Relaxed structures: Im-3m Cs(110) on F-43m ZnS(110)

3 cells of Cs(110) on 4 of ZnS(110), with [1-1-1] along [001]; the film is strained by +0.7% and +0.7% in the plane and −0.4% along its normal. The learned potential PET-MAD placed the film on the substrate, for up to three pairs of terminations. DFT then relaxed up to 6 Å on each side of the interface, with the rest of the substrate held and the rest of the film rigid, and the same atoms of each slab alone.

The interface (Cs9S40Zn40), relaxed in r2SCAN+rVV10:
89
Lattice="0 5.3705 0 -15.19 0 0 0 0 43.2" pbc="T T F"
S -11.394 4.121 7.466
S -7.597 4.121 7.466
S -3.799 4.121 7.466
S -0.002 4.121 7.466
Zn -13.294 3.067 8.032
Zn -9.497 3.067 8.032
Zn -5.699 3.067 8.032
Zn -1.902 3.067 8.032
Zn -15.188 5.366 9.407
Zn -11.391 5.366 9.407
Zn -7.593 5.366 9.407
Zn -3.796 5.366 9.407
S -13.29 1.343 9.508
S -9.493 1.343 9.508
S -5.695 1.343 9.508
S -1.898 1.343 9.508
Zn -13.29 2.696 11.414
Zn -9.493 2.696 11.414
Zn -5.695 2.696 11.414
Zn -1.898 2.696 11.414
S -11.391 4.047 11.365
S -7.594 4.047 11.365
S -3.796 4.047 11.365
S 0.001 4.047 11.365
Zn -11.393 0 13.285
Zn -7.595 0 13.285
Zn -3.798 0 13.285
Zn 0 0 13.285
S -13.291 1.343 13.285
S -9.494 1.343 13.285
S -5.696 1.343 13.285
S -1.899 1.343 13.285
Zn -13.291 2.685 15.184
Zn -9.494 2.685 15.184
Zn -5.696 2.685 15.184
Zn -1.899 2.685 15.184
S -11.393 4.028 15.184
S -7.595 4.028 15.184
S -3.798 4.028 15.184
S 0 4.028 15.184
Zn -11.393 0 17.082
Zn -7.595 0 17.082
Zn -3.798 0 17.082
Zn 0 0 17.082
S -13.291 1.343 17.082
S -9.494 1.343 17.082
S -5.696 1.343 17.082
S -1.899 1.343 17.082
Zn -13.291 2.685 18.981
Zn -9.494 2.685 18.981
Zn -5.696 2.685 18.981
Zn -1.899 2.685 18.981
S -11.393 4.028 18.981
S -7.595 4.028 18.981
S -3.798 4.028 18.981
S 0 4.028 18.981
Zn -7.643 0.024 20.843
Zn -3.751 0.028 20.837
S -13.292 1.358 20.812
S -5.697 1.334 20.888
S -9.531 1.369 20.917
S -1.863 1.374 20.922
Zn -15.143 5.345 20.907
Zn -11.441 5.342 20.909
Zn -9.666 2.728 22.849
Zn -5.701 2.72 22.76
S -7.646 3.991 22.752
S -3.752 3.997 22.752
Zn -13.294 2.489 22.919
Zn -1.727 2.744 22.851
S -15.066 4.12 22.894
S -11.517 4.114 22.895
Zn -7.73 0.403 24.136
Zn -3.649 0.442 24.09
Zn -14.574 0.712 24.29
Zn -12.013 0.727 24.277
S -5.693 1.343 24.692
S -9.657 1.354 24.747
S -1.738 1.383 24.758
S -13.282 0.52 26.284
Cs -10.968 3.577 26.793
Cs -0.221 3.422 26.883
Cs -5.409 3.93 26.866
Cs -3.167 1.748 31.182
Cs -8.23 3.538 31.182
Cs -13.294 5.328 31.182
Cs -10.761 1.747 35.515
Cs -0.634 3.537 35.515
Cs -5.697 5.327 35.515

The strained slab of Im-3m Cs(110) alone (Cs9), relaxed in r2SCAN+rVV10:
9
Lattice="0 5.3705 0 -15.19 0 0 0 0 22.4" pbc="T T F"
Cs -10.956 1.774 6.843
Cs -5.881 0.047 6.897
Cs -0.798 3.546 6.862
Cs -3.308 1.704 11.224
Cs -8.371 3.494 11.224
Cs -13.434 5.284 11.224
Cs -10.901 1.702 15.557
Cs -0.775 3.492 15.557
Cs -5.838 5.282 15.557
